Relaxed structures from a DFT study of La on Hf's site in a stack of amorphous HfO2 between Ti3AlC(001) electrodes

They can include metastable forms and reference structures, such as a clean host or a free molecule. Learned potentials proposed many of the starting structures, and made any amorphous part.

A periodic cell (Al24C16Hf62LaO126Ti56, net moment 0.8 μB), relaxed in r2SCAN:
285
Lattice="11.7866 0 0 0 11.7866 0 0.6227 -0.4848 26.7096" pbc="T T T"
Al 10.207 2.449 0.03
Ti 1.827 8.118 0.003
Al 4.421 2.133 0.063
Al 1.656 10.845 0.072
Al 7.423 5.125 0.235
Al 4.569 7.967 0.159
Ti 0.09 6.636 1.807
Ti 8.961 9.574 1.754
Ti 5.971 0.684 1.925
Ti 8.961 0.785 1.908
Ti 0.082 3.678 1.92
Ti 3.003 3.657 1.85
Ti 9.004 6.685 1.94
C 10.413 11.04 1.949
Ti 3.025 0.659 2.039
C 1.566 2.168 1.967
C 7.435 2.19 2.038
C 4.511 5.102 2.031
C 10.396 5.163 1.958
Ti 3.004 6.526 2.016
C 7.491 8.082 1.962
Ti 6.018 9.543 1.991
Ti 0.119 9.561 1.98
C 4.506 10.982 1.975
Ti 5.943 3.608 2.136
Ti 8.903 3.699 2.124
C 1.577 8.058 2.067
Ti 0.112 0.697 2.186
Ti 6.013 6.583 2.197
Ti 3.099 9.47 2.199
Ti 1.635 2.307 4.048
Al 10.427 8.086 4.03
Ti 7.571 8.224 4.047
Ti 10.253 10.966 4.027
Ti 7.424 2.03 4.104
Al 4.512 2.137 4.089
Al 10.394 2.204 4.071
Ti 4.372 5.007 4.113
Al 1.559 5.091 4.081
Al 7.495 5.103 4.09
Ti 10.563 5.208 4.059
Ti 1.485 7.883 4.106
Al 4.54 8.031 4.091
Al 1.577 11.002 4.08
Al 7.47 11.022 4.065
Ti 4.667 11.053 4.085
Ti 11.824 0.761 6.028
Ti 6.004 6.57 5.965
Ti 8.97 6.614 6.04
Ti 3.095 9.489 5.997
Ti 11.876 9.53 6.04
Ti 3.066 0.689 6.095
C 1.576 2.159 6.086
Ti 8.988 3.609 6.101
C 10.431 5.135 6.138
C 7.466 8.052 6.122
C 10.402 11.022 6.069
C 7.459 2.16 6.171
Ti 5.981 3.598 6.152
C 4.534 5.089 6.207
Ti 3.02 6.507 6.206
C 1.592 8.058 6.172
Ti 6.028 9.554 6.239
C 4.517 10.976 6.186
Ti 5.983 0.672 6.322
Ti 8.899 0.675 6.305
Ti 3.114 3.556 6.33
Ti 0.156 3.687 6.274
Ti 8.891 9.576 6.295
Ti 0.163 6.556 6.38
Al 7.488 5.161 7.938
Al 1.553 11.046 7.883
Al 4.599 7.893 7.966
Al 10.407 8.075 7.99
Ti 1.556 2.023 8.143
Al 10.425 2.217 8.113
Al 1.77 5.008 8.142
Ti 10.53 10.957 8.133
Al 4.462 1.976 8.189
Ti 7.454 2.368 8.243
Ti 10.209 5.167 8.208
Ti 7.431 7.86 8.213
Ti 1.799 8.439 8.18
Al 7.379 11.045 8.248
Ti 4.873 5.014 8.307
Ti 4.251 10.856 8.307
Hf 12.014 6.802 9.805
O 4.142 1.151 9.913
O 10.624 2.506 9.927
O 1.626 5.234 10.034
O 10.356 11.015 10.005
O 6.803 11.09 9.989
O 1.326 2.185 10.082
O 10.764 5.216 10.121
O 7.261 2.358 10.204
Hf 3.4 6.511 10.226
O 4.235 10.094 10.17
O 7.337 8.025 10.25
O 1.9 8.04 10.44
O 4.77 4.927 10.662
Hf 6.554 6.149 10.843
Hf 11.32 0.736 10.857
Hf 12.018 3.819 10.922
La 9.586 9.005 10.941
Hf 5.97 0.938 10.978
O 1.392 11.531 11.029
O 4.941 7.531 11.175
Hf 5.961 9.478 11.159
Hf 2.504 9.878 11.179
Hf 2.757 1.556 11.464
O 8.224 5.179 11.46
O 11.249 7.385 11.607
Hf 8.482 3.007 11.743
O 9.538 1.264 11.756
O 4.667 2.346 12.123
O 2.358 3.483 12.1
O 10.293 3.757 12.227
O 7.99 10.099 12.217
O 5.458 11.192 12.232
O 3.002 6.344 12.543
O 7.217 1.192 12.615
O 0.747 1.68 12.563
Hf 10.02 5.815 12.591
O 10.98 11.29 12.588
Hf 4.22 4.205 12.71
O 0.42 5.101 12.684
O 8.819 7.516 12.743
O 3.758 9.268 12.729
O 2.999 -0.016 12.798
O 1.16 9.402 12.831
O 5.729 5.695 13.036
Hf 1.067 7.31 13.029
O 6.201 8.544 12.985
Hf 8.98 -0.13 13.065
O 7.439 3.541 13.346
Hf 4.522 7.506 13.471
Hf 1.031 11.438 13.475
Hf 1.02 3.328 13.976
Hf 7.906 8.711 14.007
Hf 4.581 10.854 14.027
O 11.208 6.957 14.13
O 9.573 9.97 14.287
Hf 6.747 1.906 14.524
O 2.947 4.08 14.499
O 9.163 5.396 14.461
O 8.712 1.092 14.617
O 6.754 10.625 14.634
O 5.37 3.542 14.718
Hf 6.982 5.05 14.698
O 4.827 1.002 14.787
O 11.22 2.525 14.758
O 2.109 7.591 14.775
O 2.034 1.616 15.039
O 6.973 7.179 15.086
O 4.602 8.959 15.185
O 2.673 10.753 15.181
O 4.384 6.469 15.322
O 11.932 11.245 15.273
O 0.752 4.949 15.52
Hf 3.752 2.561 15.786
O 7.919 3.235 15.799
Hf 10.679 5.871 15.784
Hf 9.867 2.014 16.023
Hf 2.592 5.72 15.973
Hf 10.617 9.865 15.992
Hf 2.758 8.945 16.134
O 8.592 9.013 16.351
O 6.78 0.928 16.479
Hf 7.531 10.838 16.462
O 9.542 -0.245 16.556
Hf 1.629 0.176 16.738
O 10.256 3.971 16.74
Hf 5.741 7.559 16.688
O 11.048 7.846 16.705
O 6.539 5.186 16.761
O 3.476 4.319 17.03
O 9.135 6.247 17.092
O 1.19 9.869 17.177
O 11.497 1.118 17.339
O 6.116 9.67 17.27
O 2.22 2.113 17.449
O 1.962 7.164 17.374
Hf 8.39 4.386 17.468
O 4.914 2.395 17.604
O 3.606 -0.155 17.661
O 4.654 6.428 17.949
O 3.862 8.767 17.88
O 8.924 1.945 18.009
Hf 9.078 8.008 18.12
O 10.396 9.803 18.167
O 7.085 7.422 18.286
Hf 6.864 1.511 18.365
Hf 5.049 4.45 18.386
Hf 0.428 8.388 18.417
O 7.837 11.442 18.527
Hf 9.873 0.07 18.602
Hf 0.529 2.507 18.705
Hf 4.886 10.37 18.732
O 6.982 3.521 18.769
O 1.612 0.341 19.143
Hf 3.486 1.508 19.052
O 11.811 4.371 19.136
O 8.93 4.968 19.35
Hf 3.287 7.158 19.305
O 10.69 7.29 19.416
O 5.4 0.527 19.506
O 10.844 1.613 19.81
O 3.508 5.227 19.793
O 1.429 7.467 19.921
O 2.009 2.781 20.009
O 8.47 8.588 19.993
O 4.766 3.015 20.108
O 6.072 5.381 20.123
O 12.243 9.735 20.056
O 6.171 9.613 20.194
Hf 10.647 5.378 20.272
Hf 6.715 7.416 20.3
O 3.548 10.011 20.299
O 9.371 -0.339 20.654
Hf 7.638 4.109 20.716
O 4.667 7.653 20.702
O 7.647 1.939 20.805
Hf 1.828 11.03 20.919
O 3.418 0.912 21.125
Hf 8.009 10.046 21.343
Hf 9.623 1.562 21.351
O 8.059 6.153 21.438
O 9.663 3.707 21.463
Hf 4.5 4.812 21.535
Hf 11.624 8.371 21.493
Hf 5.339 1.555 21.582
O 0.799 0.779 21.81
O 11.291 6.257 21.948
Hf 4.812 9.489 21.946
Hf 1.892 2.474 21.983
O 6.161 11.343 22.078
O 6.236 3.521 22.221
O 6.854 8.432 22.274
O 9.818 8.901 22.253
O 3.712 3.164 22.504
O 0.56 3.862 22.616
O 3.031 5.667 22.623
O 1.363 7.73 22.566
O 0.642 10.129 22.599
O 5.643 6.066 22.829
O 3.189 10.587 22.78
O 10.504 1.685 23.112
Hf 7.493 6.636 23.298
O 8.351 10.71 23.271
Hf 1.104 5.845 23.412
O 4.007 8.278 23.367
Hf 10.397 3.828 23.573
O 5.117 1.372 23.665
O 8.387 4.647 23.661
Hf 12.074 0.232 23.763
O 2.163 1.535 23.893
Hf 2.059 9.034 23.925
Hf 6.88 -0.078 24.172
Hf 6.833 3.506 24.277
Hf 4.14 6.442 24.286
Hf 9.676 9.277 24.269
Hf 3.645 -0.023 24.589
O 7.728 1.756 24.583
O 4.99 4.457 24.645
O 11.288 5.317 24.605
O 5.294 10.539 24.57
Hf 3.565 2.99 24.707
O 8.458 7.68 24.679
O 11.388 8.274 24.738
O 10.683 10.942 24.669
O 2.248 4.542 24.849
O 2.186 7.101 24.809
O 1.717 10.902 24.918
O 10.318 3.09 25.378
O 11.958 1.04 25.665
Ti 10.941 4.682 26.545
Al 11.238 7.765 26.507
Ti 1.843 1.505 26.638
Ti 7.929 7.476 26.584
Ti 5.155 10.251 26.59
Ti 11.17 10.991 26.626
Ti 7.987 1.807 26.67
Al 2.116 4.602 26.691
Ti 5.405 4.69 26.668
Al 8.071 10.571 26.705

A periodic cell (Al24C16Hf62LaO126Ti56, net moment 0.7 μB), relaxed in r2SCAN:
285
Lattice="11.7866 0 0 0 11.7866 0 0.6227 -0.4848 26.7096" pbc="T T T"
Al 10.189 2.458 0.026
Al 7.429 11.07 -0.001
Al 4.402 2.132 0.065
Al 1.638 10.853 0.068
Al 7.408 5.137 0.229
Al 4.551 7.98 0.156
Ti 2.986 3.669 1.847
Ti 0.073 6.652 1.799
Ti 8.945 9.588 1.75
Ti 5.952 0.699 1.932
Ti 8.94 0.8 1.908
Ti 0.064 3.692 1.915
C 10.378 5.178 1.941
Ti 8.985 6.701 1.93
Ti 3.003 0.672 2.039
C 1.547 2.183 1.969
C 7.417 2.206 2.043
C 4.493 5.117 2.024
Ti 2.986 6.542 2.014
C 7.473 8.099 1.959
Ti 0.101 9.579 1.977
Ti 6 9.56 1.991
C 4.488 10.998 1.976
C 10.394 11.057 1.951
Ti 5.924 3.623 2.135
Ti 8.885 3.714 2.117
C 1.56 8.075 2.059
Ti 0.091 0.715 2.184
Ti 5.995 6.6 2.192
Ti 3.08 9.487 2.194
Ti 10.535 5.226 4.037
Al 10.408 8.108 4.023
Ti 7.554 8.248 4.043
Ti 10.231 10.989 4.027
Ti 7.403 2.052 4.111
Al 4.489 2.154 4.092
Al 10.372 2.223 4.07
Ti 1.613 2.32 4.052
Ti 4.354 5.024 4.104
Al 1.537 5.11 4.071
Al 7.475 5.123 4.084
Ti 1.47 7.914 4.099
Al 4.522 8.056 4.087
Al 1.558 11.025 4.081
Al 7.448 11.044 4.07
Ti 4.643 11.074 4.086
Ti 11.798 0.79 6.04
Ti 5.984 6.593 5.959
Ti 8.948 6.645 6.028
Ti 3.068 9.511 6.008
Ti 11.86 9.562 6.035
Ti 3.041 0.711 6.109
C 1.554 2.184 6.095
Ti 5.961 3.623 6.145
Ti 8.959 3.635 6.098
C 10.402 5.156 6.103
C 7.447 8.081 6.117
C 10.379 11.047 6.065
C 7.435 2.184 6.186
C 4.512 5.111 6.196
Ti 3.002 6.535 6.173
C 1.568 8.081 6.169
Ti 6.003 9.577 6.245
C 4.493 10.999 6.183
Ti 5.957 0.698 6.33
Ti 8.881 0.709 6.31
Ti 3.096 3.577 6.327
Ti 11.908 3.706 6.262
Ti 11.916 6.584 6.309
Ti 8.87 9.605 6.312
Al 7.471 5.186 7.929
Al 1.533 11.059 7.895
Al 4.554 7.914 7.958
Al 10.443 8.096 7.984
Ti 1.527 2.058 8.149
Al 10.391 2.278 8.145
Al 1.709 5.08 8.081
Ti 10.509 11.024 8.124
Al 4.44 2.003 8.208
Ti 10.188 5.23 8.167
Ti 7.382 7.876 8.198
Ti 1.75 8.442 8.192
Ti 7.437 2.403 8.262
Ti 4.866 5.04 8.292
Ti 4.234 10.884 8.3
Al 7.352 11.077 8.251
O 4.12 1.157 9.928
O 1.646 5.241 9.912
Hf 11.975 6.83 9.941
O 10.531 2.566 9.992
O 6.808 11.121 10.007
O 10.243 11.186 9.981
O 1.261 2.202 10.107
O 10.683 5.263 10.063
O 7.331 2.38 10.249
Hf 3.4 6.526 10.214
O 7.289 8.045 10.228
O 4.233 10.11 10.155
O 1.905 8.018 10.536
O 4.74 4.931 10.636
Hf 6.549 6.156 10.827
La 9.468 9.133 10.831
Hf 11.32 0.784 10.889
Hf 12.02 3.914 10.87
O 1.385 11.55 10.949
Hf 5.977 0.98 10.987
O 4.943 7.526 11.181
Hf 5.928 9.504 11.164
Hf 2.504 9.912 11.155
O 8.263 5.207 11.439
Hf 2.718 1.554 11.47
O 11.101 7.71 11.548
Hf 8.605 3.086 11.732
O 9.665 1.397 11.97
O 4.579 2.397 12.12
O 2.186 3.51 12.148
O 0.429 5.641 12.1
O 7.951 10.15 12.246
O 5.425 11.225 12.223
O 10.483 3.901 12.34
Hf 10.036 5.982 12.509
O 10.963 11.225 12.542
O 7.225 1.173 12.619
O 0.778 1.552 12.624
O 3.051 6.291 12.563
Hf 4.134 4.275 12.682
O 8.751 7.573 12.7
O 3.751 9.254 12.713
O 2.969 -0.045 12.776
O 1.173 9.449 12.808
O 5.727 5.668 13.025
Hf 1.065 7.39 12.96
O 6.177 8.582 12.982
Hf 8.989 -0.115 13.084
O 7.508 3.527 13.331
Hf 4.537 7.502 13.476
Hf 1.002 11.374 13.483
Hf 7.879 8.739 14.001
Hf 4.569 10.842 14.024
Hf 1.052 3.076 14.071
O 11.208 6.962 14.065
O 9.538 10 14.313
O 9.144 5.458 14.417
Hf 6.755 1.901 14.512
O 2.967 4.018 14.499
O 8.662 1.022 14.681
Hf 7.004 5.047 14.665
O 2.091 7.576 14.737
O 6.703 10.618 14.658
O 4.825 1.002 14.775
O 11.196 2.36 14.778
O 5.415 3.534 14.751
O 2.048 1.595 15.065
O 6.932 7.187 15.051
O 4.592 8.944 15.18
O 2.676 10.735 15.194
O 0.716 4.895 15.336
O 4.351 6.464 15.331
O 11.94 11.191 15.297
Hf 10.656 5.857 15.72
Hf 3.812 2.56 15.801
O 7.944 3.219 15.794
Hf 2.555 5.685 15.893
Hf 10.594 9.846 16.003
Hf 9.817 1.981 16.061
Hf 2.755 8.903 16.121
O 8.576 9.006 16.363
O 6.76 0.935 16.507
Hf 7.521 10.849 16.463
O 9.54 -0.257 16.588
O 10.253 3.972 16.689
O 6.562 5.197 16.732
Hf 5.743 7.549 16.686
O 11.059 7.839 16.67
Hf 1.637 0.128 16.787
O 3.469 4.339 17.013
O 9.147 6.248 17.069
O 1.23 9.844 17.216
O 1.959 7.117 17.335
O 6.114 9.664 17.272
O 11.501 1.078 17.37
O 2.219 2.097 17.458
Hf 8.389 4.4 17.452
O 4.906 2.399 17.618
O 3.61 -0.16 17.666
O 3.86 8.743 17.871
O 8.934 1.934 18.041
O 4.692 6.421 17.971
Hf 9.072 7.995 18.123
O 10.403 9.777 18.173
O 7.092 7.412 18.284
Hf 6.87 1.504 18.397
Hf 5.039 4.446 18.391
Hf 0.43 8.356 18.407
O 7.839 11.431 18.541
Hf 9.881 0.041 18.627
Hf 0.532 2.473 18.72
Hf 4.88 10.353 18.73
O 6.982 3.527 18.753
O 1.615 0.321 19.148
Hf 3.488 1.499 19.064
O 11.8 4.34 19.117
O 8.926 4.974 19.339
Hf 3.29 7.135 19.291
O 10.685 7.271 19.407
O 5.394 0.512 19.508
O 10.849 1.587 19.835
O 3.508 5.205 19.787
O 1.429 7.433 19.898
O 2.012 2.768 20.017
O 8.464 8.581 19.996
O 4.773 3.002 20.112
O 6.066 5.372 20.126
O 12.244 9.708 20.057
O 6.16 9.599 20.194
Hf 10.649 5.358 20.259
Hf 6.707 7.408 20.296
O 3.54 9.997 20.296
O 9.364 -0.352 20.672
Hf 7.632 4.107 20.705
O 4.656 7.638 20.701
O 7.632 1.93 20.784
Hf 1.823 11.007 20.932
O 3.418 0.902 21.132
Hf 7.994 10.036 21.348
Hf 9.608 1.555 21.355
O 8.047 6.147 21.434
O 9.653 3.7 21.453
Hf 4.499 4.804 21.538
Hf 11.603 8.36 21.49
Hf 5.336 1.544 21.589
O 0.806 0.768 21.817
O 11.281 6.246 21.936
Hf 4.799 9.476 21.946
Hf 1.892 2.465 21.991
O 6.154 11.335 22.075
O 6.241 3.514 22.223
O 6.841 8.424 22.272
O 9.802 8.89 22.258
O 3.711 3.158 22.506
O 0.555 3.857 22.608
O 3.025 5.662 22.613
O 1.352 7.727 22.553
O 0.62 10.122 22.599
O 5.637 6.06 22.832
O 3.172 10.576 22.776
O 10.498 1.685 23.108
Hf 7.486 6.635 23.297
O 8.335 10.701 23.276
Hf 1.1 5.841 23.401
O 3.993 8.271 23.366
Hf 10.393 3.832 23.565
O 5.104 1.36 23.666
O 8.39 4.652 23.658
Hf 12.063 0.23 23.766
O 2.153 1.538 23.904
Hf 2.036 9.028 23.924
Hf 6.866 -0.08 24.176
Hf 6.834 3.518 24.279
Hf 4.127 6.437 24.286
Hf 9.665 9.279 24.272
Hf 3.633 -0.025 24.59
O 7.713 1.758 24.581
O 4.985 4.453 24.644
O 11.284 5.322 24.594
O 5.281 10.534 24.566
Hf 3.558 2.99 24.712
O 8.443 7.686 24.678
O 11.385 8.283 24.73
O 10.665 10.948 24.668
O 2.246 4.548 24.843
O 2.171 7.099 24.803
O 1.703 10.901 24.913
O 10.312 3.098 25.37
O 11.942 1.044 25.666
Ti 10.927 4.693 26.534
Al 11.229 7.78 26.504
Ti 1.828 1.518 26.637
Ti 7.909 7.485 26.582
Ti 5.142 10.265 26.591
Ti 11.146 11.001 26.626
Ti 7.963 1.813 26.673
Al 2.104 4.612 26.685
Ti 5.393 4.705 26.666
Ti 2.435 7.64 26.707

A periodic cell (Al24C16Hf62LaO126Ti56, net moment 2.3 μB), relaxed in r2SCAN:
285
Lattice="11.7866 0 0 0 11.7866 0 0.6227 -0.4848 26.7096" pbc="T T T"
Al 10.186 2.466 0.023
Ti 1.816 8.13 -0.001
Al 7.427 11.077 0.003
Al 4.398 2.137 0.069
Al 1.635 10.859 0.072
Al 7.405 5.144 0.229
Al 4.551 7.989 0.159
Ti 0.07 6.662 1.799
Ti 8.943 9.594 1.752
Ti 5.949 0.709 1.938
Ti 8.933 0.809 1.91
Ti 0.06 3.703 1.911
Ti 2.983 3.68 1.85
C 10.374 5.188 1.936
Ti 8.98 6.709 1.927
Ti 3 0.684 2.046
C 1.543 2.194 1.969
C 7.412 2.216 2.048
C 4.49 5.128 2.029
Ti 2.984 6.553 2.015
C 7.469 8.109 1.966
Ti 0.097 9.59 1.987
Ti 5.997 9.569 1.99
C 4.485 11.009 1.983
C 10.389 11.068 1.953
Ti 5.92 3.633 2.141
Ti 8.879 3.725 2.116
C 1.556 8.086 2.06
Ti 0.085 0.728 2.187
Ti 5.993 6.609 2.193
Ti 3.079 9.497 2.198
Ti 10.525 5.233 4.032
Al 10.392 8.112 4.02
Ti 10.209 11 4.026
Ti 7.402 2.057 4.117
Al 4.485 2.167 4.095
Al 10.364 2.241 4.065
Ti 1.603 2.344 4.052
Ti 4.35 5.043 4.11
Al 1.532 5.124 4.07
Al 7.473 5.138 4.093
Ti 1.468 7.925 4.098
Al 4.524 8.069 4.095
Ti 7.539 8.257 4.053
Al 1.565 11.045 4.077
Ti 4.645 11.077 4.095
Al 7.438 11.052 4.076
Ti 11.79 0.813 6.017
Ti 5.978 6.606 5.984
Ti 3.051 9.535 6.005
Ti 11.846 9.582 5.976
Ti 3.04 0.731 6.1
C 1.551 2.2 6.093
Ti 5.953 3.633 6.143
Ti 8.958 3.636 6.11
C 10.394 5.166 6.088
Ti 8.94 6.651 6.064
C 7.446 8.096 6.125
C 10.375 11.079 6.063
C 7.426 2.196 6.195
C 4.504 5.122 6.203
Ti 2.993 6.552 6.187
C 1.569 8.096 6.17
C 4.485 11.012 6.196
Ti 5.951 0.707 6.336
Ti 8.865 0.712 6.315
Ti 3.08 3.6 6.335
Ti 11.905 3.719 6.269
Ti 11.904 6.6 6.283
Ti 5.987 9.582 6.274
Ti 8.868 9.627 6.325
Al 1.529 11.082 7.841
Al 10.425 8.128 7.885
Al 7.475 5.18 7.952
Al 4.514 7.942 7.983
Ti 1.521 2.059 8.146
Al 10.38 2.264 8.142
Al 1.668 5.129 8.103
Ti 10.555 11.01 8.125
Al 4.432 2.012 8.213
Ti 10.239 5.168 8.154
Ti 7.36 7.885 8.211
Ti 1.595 8.469 8.201
Ti 7.423 2.409 8.276
Ti 4.861 5.068 8.303
Ti 4.211 10.907 8.317
Al 7.354 11.095 8.257
O 11.426 8.667 9.369
O 4.106 1.112 9.927
O 1.671 5.216 9.94
O 10.521 2.57 9.997
O 6.781 11.138 9.996
O 10.198 11.223 9.975
O 1.258 2.186 10.109
O 10.667 5.269 10.053
Hf 11.956 6.85 10.058
O 7.327 8.024 10.239
O 4.203 10.048 10.164
O 7.341 2.368 10.276
Hf 3.395 6.501 10.271
O 4.742 4.937 10.627
Hf 0.262 3.909 10.843
Hf 6.553 6.141 10.824
O 1.904 7.966 10.761
Hf 11.309 0.771 10.892
La 9.564 9.083 10.864
O 1.374 11.527 10.95
Hf 5.965 0.979 11.011
Hf 5.962 9.495 11.113
O 4.958 7.514 11.21
Hf 2.515 9.908 11.24
O 8.287 5.22 11.441
Hf 2.703 1.533 11.473
Hf 8.663 3.118 11.696
O 9.665 1.416 11.996
O 0.43 5.765 11.997
O 4.563 2.372 12.113
O 2.172 3.499 12.167
O 7.985 10.143 12.218
O 5.391 11.175 12.203
O 10.585 3.904 12.352
Hf 10.081 5.991 12.445
O 10.949 11.222 12.539
O 0.782 1.527 12.629
O 3.102 6.234 12.626
O 7.184 1.102 12.652
O 8.852 7.622 12.698
O 2.955 -0.098 12.771
Hf 4.155 4.242 12.757
O 3.689 9.185 12.807
O 1.103 9.45 12.854
O 5.77 5.634 12.997
Hf 1.168 7.401 12.993
O 6.192 8.618 12.954
Hf 8.973 -0.11 13.078
O 7.557 3.485 13.307
Hf 4.617 7.477 13.502
Hf 0.98 11.38 13.509
O 11.231 6.962 13.994
Hf 7.896 8.751 13.974
Hf 4.582 10.809 14.032
Hf 1.034 3.056 14.069
O 9.529 10.022 14.32
O 9.121 5.484 14.426
Hf 6.752 1.882 14.512
O 2.953 3.978 14.518
Hf 7.047 5.032 14.63
O 8.654 1.012 14.693
O 5.398 3.524 14.681
O 6.702 10.612 14.655
O 4.817 0.982 14.775
O 11.197 2.31 14.783
O 2.082 7.562 14.802
O 6.891 7.191 14.978
O 2.04 1.561 15.063
O 4.623 8.91 15.208
O 2.702 10.719 15.22
O 0.713 4.896 15.302
O 4.352 6.421 15.328
O 11.952 11.165 15.326
Hf 10.655 5.873 15.68
Hf 3.797 2.528 15.807
O 7.923 3.218 15.791
Hf 2.554 5.672 15.904
Hf 10.588 9.832 16.001
Hf 9.807 1.977 16.064
Hf 2.783 8.897 16.15
O 8.576 8.985 16.354
O 6.757 0.923 16.508
Hf 7.526 10.839 16.462
O 9.542 -0.266 16.594
O 11.09 7.842 16.642
O 10.243 3.981 16.65
O 6.588 5.235 16.689
Hf 5.769 7.509 16.681
Hf 1.646 0.105 16.804
O 3.47 4.319 17.018
O 9.176 6.263 17.069
O 6.133 9.649 17.281
O 1.268 9.835 17.254
O 11.505 1.068 17.378
Hf 8.395 4.423 17.433
O 1.977 7.095 17.365
O 2.232 2.079 17.454
O 4.913 2.389 17.617
O 3.625 -0.171 17.679
O 3.881 8.729 17.895
O 8.941 1.929 18.041
O 4.699 6.401 17.971
Hf 9.078 7.996 18.131
O 10.409 9.765 18.169
O 7.104 7.397 18.293
Hf 6.877 1.504 18.395
Hf 5.028 4.43 18.404
Hf 0.441 8.344 18.409
O 7.843 11.428 18.539
Hf 9.885 0.035 18.628
Hf 0.543 2.453 18.726
O 6.984 3.537 18.73
Hf 4.902 10.343 18.737
Hf 3.5 1.483 19.069
O 11.8 4.321 19.107
O 1.623 0.316 19.152
O 8.932 4.971 19.328
Hf 3.296 7.125 19.295
O 10.692 7.262 19.399
O 5.408 0.509 19.514
O 10.854 1.579 19.839
O 3.514 5.194 19.795
O 1.437 7.43 19.91
O 2.026 2.762 20.016
O 8.472 8.577 20.003
O 4.784 2.997 20.112
O 6.069 5.367 20.129
O 12.247 9.701 20.061
O 6.172 9.594 20.205
Hf 10.657 5.348 20.251
Hf 6.713 7.403 20.305
O 3.553 9.999 20.305
O 9.365 -0.354 20.675
Hf 7.636 4.105 20.692
O 4.663 7.633 20.706
O 7.635 1.933 20.77
Hf 1.829 10.998 20.939
O 3.428 0.898 21.137
Hf 9.609 1.554 21.354
O 9.656 3.7 21.448
O 8.053 6.141 21.433
Hf 8.002 10.031 21.358
Hf 4.51 4.803 21.548
Hf 11.606 8.355 21.493
Hf 5.346 1.539 21.592
O 0.816 0.764 21.818
O 11.288 6.24 21.927
Hf 1.901 2.462 21.99
Hf 4.803 9.474 21.953
O 6.162 11.335 22.08
O 6.253 3.511 22.223
O 6.848 8.419 22.28
O 9.806 8.887 22.264
O 3.719 3.157 22.508
O 0.564 3.856 22.604
O 3.036 5.664 22.617
O 1.354 7.725 22.559
O 0.622 10.121 22.602
O 5.648 6.058 22.838
O 3.172 10.574 22.781
O 10.503 1.686 23.105
Hf 7.499 6.633 23.301
O 8.339 10.7 23.285
Hf 1.109 5.838 23.399
O 3.995 8.272 23.371
Hf 10.4 3.835 23.561
O 5.106 1.358 23.668
O 8.4 4.653 23.662
Hf 12.066 0.233 23.767
O 2.157 1.54 23.906
Hf 2.032 9.028 23.933
Hf 6.868 -0.078 24.181
Hf 6.84 3.524 24.282
Hf 4.135 6.443 24.29
Hf 9.672 9.282 24.279
Hf 3.635 -0.024 24.591
O 7.713 1.762 24.583
O 4.988 4.453 24.646
O 11.288 5.328 24.588
O 5.282 10.535 24.569
Hf 3.561 2.993 24.713
O 8.451 7.687 24.683
O 11.399 8.295 24.734
O 10.666 10.955 24.67
O 2.244 4.545 24.844
O 2.176 7.096 24.806
O 1.704 10.904 24.918
O 10.318 3.105 25.365
O 11.942 1.05 25.666
Ti 10.925 4.702 26.53
Al 11.233 7.791 26.508
Ti 1.826 1.525 26.639
Ti 7.91 7.492 26.584
Ti 5.141 10.276 26.597
Ti 11.145 11.011 26.629
Ti 7.955 1.821 26.677
Al 2.103 4.62 26.685
Ti 5.39 4.712 26.67
